Relaxed point defects in Y2Ni2Sn (Immm)

Each is one defect in a periodic cell, named by the atoms that it adds and removes. Nearby atoms may have rearranged, and its site needn't be the most stable one. Unless it was free, the lattice is the bulk crystal's, which may come from another functional.

One interstitial H atom (HNi4Sn2Y4), relaxed in r2SCAN with the lattice free:
11
Lattice="2.0883 -2.8365 4.2947 -2.0887 -2.8059 -4.2741 4.1675 0.0312 -8.5638" pbc="T T T"
Sn 4.165 -5.588 -8.488
Ni 2.057 -3.98 -8.471
Ni 2.065 -1.484 -8.509
H 2.058 -3.74 -6.894
Y 0.034 -2.796 -6.715
Y 4.086 -2.773 -6.732
Sn 2.044 -2.791 -4.101
Y -0.063 -2.811 -1.622
Y 4.188 -2.82 -1.556
Ni 2.069 -3.973 0.123
Ni 2.063 -1.625 0.117
